Relaxed structures from a DFT study of the reaction NH3(g) → NH2* + H* (dissociative adsorption; NH2 goes to the Al atom and H to the N atom) at two bonded surface atoms (bare Al and bare N) on clean AlN(10-10)

They can include metastable forms and reference structures, such as a clean host or a free molecule. Learned potentials proposed many of the starting structures, and made any amorphous part.

A slab (Al48H19N49), relaxed in r2SCAN+rVV10 with the first 48 atoms held:
116
Lattice="12.4152 0 0 0 9.9456 0 0 0 22.5" pbc="T T F"
H 0 4.48 6
H 3.104 4.48 6
H 6.208 4.48 6
H 9.311 4.48 6
H 0 9.453 6
H 3.104 9.453 6
H 6.208 9.453 6
H 9.311 9.453 6
H 0 2.213 6.542
H 3.104 2.213 6.542
H 6.208 2.213 6.542
H 9.311 2.213 6.542
H 0 7.186 6.542
H 3.104 7.186 6.542
H 6.208 7.186 6.542
H 9.311 7.186 6.542
Al 0 0 7.501
Al 3.104 0 7.501
Al 6.208 0 7.501
Al 9.311 0 7.501
N 0 1.898 7.501
N 3.104 1.898 7.501
N 6.208 1.898 7.501
N 9.311 1.898 7.501
Al 0 4.973 7.501
Al 3.104 4.973 7.501
Al 6.208 4.973 7.501
Al 9.311 4.973 7.501
N 0 6.871 7.501
N 3.104 6.871 7.501
N 6.208 6.871 7.501
N 9.311 6.871 7.501
Al 1.552 2.486 8.397
Al 4.656 2.486 8.397
Al 7.76 2.486 8.397
Al 10.863 2.486 8.397
N 1.552 4.385 8.397
N 4.656 4.385 8.397
N 7.76 4.385 8.397
N 10.863 4.385 8.397
Al 1.552 7.459 8.397
Al 4.656 7.459 8.397
Al 7.76 7.459 8.397
Al 10.863 7.459 8.397
N 1.552 9.357 8.397
N 4.656 9.357 8.397
N 7.76 9.357 8.397
N 10.863 9.357 8.397
N 1.56 1.878 10.182
N 4.656 1.873 10.174
N 7.752 1.878 10.182
N 10.863 1.874 10.176
Al 1.554 4.934 10.197
Al 4.656 4.934 10.197
Al 7.757 4.934 10.197
Al 10.863 4.937 10.197
N 1.55 6.847 10.176
N 4.656 6.847 10.176
N 7.761 6.847 10.176
N 10.863 6.849 10.178
Al 1.554 9.915 10.196
Al 4.656 9.915 10.192
Al 7.757 9.915 10.196
Al 10.863 9.91 10.198
Al 0.003 2.481 11.04
Al 9.309 2.481 11.04
Al 3.103 7.449 11.04
Al 6.208 7.45 11.04
Al 0.001 7.455 11.043
Al 9.311 7.455 11.043
Al 3.121 2.482 11.069
Al 6.191 2.482 11.069
N -0.001 4.366 11.089
N 3.104 4.368 11.087
N 6.208 4.368 11.087
N 9.312 4.366 11.089
N 0.002 9.339 11.091
N 3.108 9.335 11.089
N 6.204 9.335 11.089
N 9.309 9.339 11.091
N 3.119 1.858 12.889
N 6.193 1.859 12.889
N 9.314 1.853 12.876
N 12.413 1.853 12.876
N 0 6.828 12.879
N 3.1 6.827 12.872
N 6.212 6.827 12.872
N 9.311 6.828 12.879
Al 3.101 9.906 12.942
Al 6.21 9.906 12.942
Al 0.002 4.927 12.959
Al 3.118 4.917 12.957
Al 6.194 4.917 12.958
Al 9.309 4.926 12.96
Al 0.001 9.9 12.962
Al 9.31 9.901 12.963
Al 1.558 2.596 13.496
Al 7.753 2.596 13.496
Al 10.863 2.599 13.516
Al 4.656 7.544 13.517
Al 1.554 7.568 13.516
Al 7.758 7.568 13.516
Al 10.863 7.568 13.52
Al 4.656 2.573 13.726
N 1.554 4.343 13.729
N 7.757 4.343 13.728
N 10.863 4.347 13.731
N 4.656 4.362 13.738
N 1.558 9.318 13.737
N 7.754 9.318 13.738
N 10.863 9.316 13.734
N 4.656 9.302 13.753
H 4.655 0.608 15.135
N 4.656 1.612 15.464
H 3.841 1.77 16.048
H 5.472 1.769 16.047

A slab (Al48H19N49), relaxed in r2SCAN+rVV10 with the first 48 atoms held:
116
Lattice="12.4152 0 0 0 9.9456 0 0 0 22.5" pbc="T T F"
H 0 4.48 6
H 3.104 4.48 6
H 6.208 4.48 6
H 9.311 4.48 6
H 0 9.453 6
H 3.104 9.453 6
H 6.208 9.453 6
H 9.311 9.453 6
H 0 2.213 6.542
H 3.104 2.213 6.542
H 6.208 2.213 6.542
H 9.311 2.213 6.542
H 0 7.186 6.542
H 3.104 7.186 6.542
H 6.208 7.186 6.542
H 9.311 7.186 6.542
Al 0 0 7.501
Al 3.104 0 7.501
Al 6.208 0 7.501
Al 9.311 0 7.501
N 0 1.898 7.501
N 3.104 1.898 7.501
N 6.208 1.898 7.501
N 9.311 1.898 7.501
Al 0 4.973 7.501
Al 3.104 4.973 7.501
Al 6.208 4.973 7.501
Al 9.311 4.973 7.501
N 0 6.871 7.501
N 3.104 6.871 7.501
N 6.208 6.871 7.501
N 9.311 6.871 7.501
Al 1.552 2.486 8.397
Al 4.656 2.486 8.397
Al 7.76 2.486 8.397
Al 10.863 2.486 8.397
N 1.552 4.385 8.397
N 4.656 4.385 8.397
N 7.76 4.385 8.397
N 10.863 4.385 8.397
Al 1.552 7.459 8.397
Al 4.656 7.459 8.397
Al 7.76 7.459 8.397
Al 10.863 7.459 8.397
N 1.552 9.357 8.397
N 4.656 9.357 8.397
N 7.76 9.357 8.397
N 10.863 9.357 8.397
N 1.558 1.878 10.181
N 4.656 1.873 10.175
N 7.753 1.878 10.181
N 10.863 1.874 10.176
Al 1.554 4.935 10.197
Al 4.656 4.934 10.198
Al 7.757 4.934 10.197
Al 10.864 4.938 10.197
N 1.55 6.847 10.176
N 4.656 6.847 10.176
N 7.761 6.847 10.176
N 10.863 6.849 10.179
Al 1.553 9.915 10.196
Al 4.656 9.913 10.193
Al 7.758 9.915 10.196
Al 10.863 9.91 10.199
Al 0.002 2.482 11.039
Al 9.31 2.482 11.04
Al 3.103 7.45 11.041
Al 6.208 7.45 11.041
Al 0.001 7.455 11.043
Al 9.31 7.455 11.043
Al 3.119 2.482 11.066
Al 6.192 2.482 11.066
N 0 4.367 11.09
N 3.104 4.368 11.087
N 6.207 4.367 11.087
N 9.312 4.367 11.09
N 0.002 9.339 11.093
N 3.105 9.335 11.087
N 6.206 9.335 11.087
N 9.309 9.339 11.093
N 3.114 1.858 12.884
N 6.198 1.857 12.884
N 9.314 1.854 12.875
N 12.412 1.854 12.875
N 0.001 6.83 12.88
N 3.1 6.825 12.874
N 6.211 6.825 12.873
N 9.31 6.83 12.88
Al 3.106 9.905 12.945
Al 6.205 9.905 12.945
Al 0.003 4.928 12.961
Al 3.12 4.916 12.96
Al 6.191 4.916 12.96
Al 9.309 4.929 12.96
Al 0.002 9.902 12.964
Al 9.309 9.901 12.964
Al 1.557 2.598 13.494
Al 7.755 2.598 13.493
Al 10.863 2.601 13.515
Al 1.556 7.571 13.517
Al 4.656 7.556 13.513
Al 7.756 7.57 13.516
Al 10.863 7.57 13.519
Al 4.656 2.557 13.706
N 1.555 4.344 13.731
N 4.656 4.348 13.74
N 7.757 4.344 13.731
N 10.863 4.349 13.731
N 1.559 9.322 13.742
N 4.655 9.308 13.742
N 7.752 9.321 13.742
N 10.863 9.318 13.735
N 4.658 1.744 15.541
H 3.869 1.109 15.65
H 5.469 1.141 15.664
H 4.64 2.443 16.278
